Relaxed structures from a DFT study of S substituting for Ni at the Σ7 (321)[-111] symmetric tilt grain boundary in CsCl-type NiAl

They can include metastable forms and reference structures, such as a clean host or a free molecule. Learned potentials proposed many of the starting structures, and made any amorphous part.

A bicrystal and its third vector (Al102Ni101S), relaxed in r2SCAN:
204
Lattice="8.267 -6.1864 0.0047 6.6136 6.1864 0.0023 0.0124 -0.0035 26.6153" pbc="T T T"
Ni 4.898 -1.069 0.62
Ni 9.861 -1.069 0.625
Al 2.424 -1.021 0.623
Al 7.384 -1.025 0.62
Al 12.347 -1.027 0.629
Ni 6.553 5.122 0.622
Al 7.406 -4.949 1.077
Al 4.099 1.241 1.092
Al 9.062 1.236 1.071
Ni 1.614 1.283 1.199
Ni 6.578 1.286 1.182
Ni 11.536 1.28 1.198
Ni 6.44 -2.782 2.065
Ni 11.404 -2.787 2.082
Al 4.002 -2.748 2.134
Al 8.966 -2.748 2.136
Al 5.661 3.439 2.142
Ni 8.097 3.401 2.067
Al 0.777 -0.507 2.802
Ni 3.273 -0.475 2.778
Al 5.737 -0.501 2.795
Ni 8.233 -0.471 2.768
Al 10.698 -0.507 2.801
Ni 13.195 -0.474 2.781
Ni 8.148 -4.516 3.523
Ni 4.848 1.669 3.532
Ni 9.809 1.668 3.524
Al 2.377 1.665 3.56
Al 7.339 1.671 3.554
Al 12.299 1.67 3.552
Al 7.349 -2.286 4.312
Al 12.311 -2.291 4.328
Al 9.002 3.893 4.321
Ni 4.881 -2.295 4.354
Ni 9.844 -2.298 4.368
Ni 6.535 3.887 4.371
Ni 1.587 -0.091 5.086
Al 4.062 -0.084 5.099
Ni 6.543 -0.076 5.072
Al 9.018 -0.084 5.083
Ni 11.503 -0.08 5.071
Al 13.982 -0.088 5.102
Ni 6.534 -4.062 5.845
Al 9.008 -4.079 5.856
Ni 3.223 2.117 5.859
Al 5.705 2.112 5.878
Ni 8.189 2.118 5.857
Al 10.663 2.114 5.857
Ni 3.247 -1.871 6.615
Ni 8.214 -1.868 6.609
Al 10.683 -1.851 6.638
Al 5.721 -1.846 6.616
Ni 4.888 4.318 6.619
Al 7.374 4.324 6.646
Al 12.303 0.365 7.348
Ni 8.17 -5.835 7.403
Al 2.383 0.348 7.368
Ni 4.849 0.338 7.422
Ni 9.8 0.347 7.378
Al 7.338 0.359 7.36
Al 7.359 -3.627 8.134
Al 4.051 2.551 8.145
Ni 4.884 -3.566 8.176
Ni 9.822 -3.613 8.171
Ni 6.545 2.575 8.246
Al 9.01 2.566 8.157
Ni 6.605 -1.436 8.875
Ni 11.576 -1.411 8.911
Al 5.749 4.783 8.914
Ni 8.267 4.76 8.928
Al 4.082 -1.403 8.982
Al 9.054 -1.395 8.955
Ni 3.138 0.777 9.637
Ni 8.093 0.786 9.635
Al 10.638 0.79 9.585
Ni 13.068 0.827 9.617
Al 8.974 -5.473 9.69
Al 5.656 0.721 9.68
Ni 8.185 -3.173 10.419
Al 10.684 -3.102 10.426
Ni 4.882 3.008 10.42
Al 5.7 -3.058 10.507
Ni 9.855 3.006 10.459
Al 7.357 3.183 10.554
Al 7.328 -1.019 11.276
Al 12.593 -1.006 11.262
Al 2.504 -0.993 11.447
Al 7.392 -4.965 11.791
Al 4.075 1.243 11.799
Ni 6.58 1.249 11.805
Al 8.996 1.205 11.758
Ni 11.523 1.232 11.79
Ni 1.609 1.331 11.794
Ni 5.035 -0.915 12.055
Ni 6.769 5.294 12.121
S 10.463 -0.698 12.438
Al 4.088 -2.941 12.83
Ni 6.644 -2.904 12.821
Al 9.005 -2.89 12.829
Ni 11.534 -2.881 12.815
Al 5.719 3.266 12.841
Ni 8.269 3.221 12.865
Al 2.56 1.038 13.935
Ni 5.054 1.039 13.95
Ni 8.355 -5.13 13.958
Al 7.515 1.005 13.965
Ni 10.014 1.022 13.959
Al 12.531 1.084 13.987
Al 5.843 -1.256 14.447
Ni 3.373 -1.281 14.533
Al 7.514 4.931 14.475
Ni 13.32 -1.271 14.624
Ni 8.302 -1.297 14.719
Al 10.841 -1.287 14.714
Ni 3.527 2.767 15.402
Ni 8.482 2.766 15.414
Ni 6.808 -3.395 15.453
Al 9.252 -3.443 15.486
Al 5.96 2.731 15.478
Al 10.902 2.751 15.487
Ni 1.745 0.486 16.112
Al 4.224 0.501 16.139
Ni 6.686 0.459 16.14
Ni 11.679 0.509 16.141
Al 9.187 0.513 16.189
Al 14.16 0.518 16.167
Al 2.61 -1.671 16.9
Ni 5.098 -1.67 16.888
Al 12.54 -1.677 16.948
Ni 6.754 4.515 16.884
Al 7.556 -1.677 16.986
Ni 10.038 -1.692 16.974
Al 5.91 -3.886 17.699
Ni 8.386 -3.888 17.733
Al 2.612 2.28 17.68
Ni 5.077 2.283 17.712
Al 7.566 2.291 17.675
Ni 10.03 2.308 17.724
Al 0.943 0.083 18.446
Ni 3.42 0.076 18.426
Ni 13.343 0.094 18.441
Al 5.895 0.08 18.463
Ni 8.372 0.093 18.464
Al 10.861 0.092 18.465
Al 4.248 -2.112 19.229
Ni 11.681 -2.128 19.229
Al 5.903 4.071 19.223
Ni 8.378 4.065 19.212
Ni 6.718 -2.126 19.262
Al 9.205 -2.113 19.26
Al 7.54 -4.337 20.009
Ni 10.009 -4.323 19.984
Al 4.233 1.847 19.994
Ni 6.707 1.868 19.972
Al 9.193 1.858 20.007
Ni 11.664 1.874 19.987
Al 2.622 -0.358 20.708
Al 12.542 -0.356 20.721
Al 7.58 -0.35 20.729
Ni 5.113 -0.346 20.771
Ni 10.077 -0.334 20.781
Ni 6.772 5.84 20.76
Al 5.897 -2.562 21.533
Al 10.862 -2.561 21.524
Al 7.556 3.624 21.511
Ni 8.378 -2.603 21.573
Ni 5.074 3.582 21.55
Ni 10.035 3.587 21.567
Ni 6.649 -4.766 22.286
Al 9.167 -4.797 22.345
Ni 3.341 1.422 22.271
Al 5.862 1.395 22.334
Ni 8.304 1.426 22.293
Al 10.82 1.394 22.348
Ni 1.87 -0.784 22.965
Ni 6.83 -0.778 22.975
Ni 11.792 -0.781 22.976
Al 4.291 -0.728 23.006
Al 9.254 -0.733 23.003
Al 5.946 5.45 22.996
Ni 5.025 -3.035 23.791
Ni 9.989 -3.033 23.788
Ni 6.684 3.159 23.779
Al 7.512 -3.128 23.856
Al 4.209 3.052 23.853
Al 9.163 3.067 23.852
Al 2.483 1.015 24.782
Al 7.429 1.018 24.797
Al 12.402 1.014 24.789
Ni 3.385 -1.253 25.098
Ni 13.306 -1.252 25.098
Al 5.872 -1.206 25.096
Ni 8.348 -1.249 25.095
Al 10.834 -1.206 25.1
Al 7.526 4.983 25.095
Ni 8.185 -5.232 25.22
Ni 9.836 0.958 25.187
Ni 4.871 0.946 25.266
Al 9.159 -3.249 26.137
Al 5.852 2.944 26.132
Al 10.811 2.932 26.134
Ni 6.629 -3.219 26.16
Ni 3.322 2.969 26.164
Ni 8.286 2.97 26.16
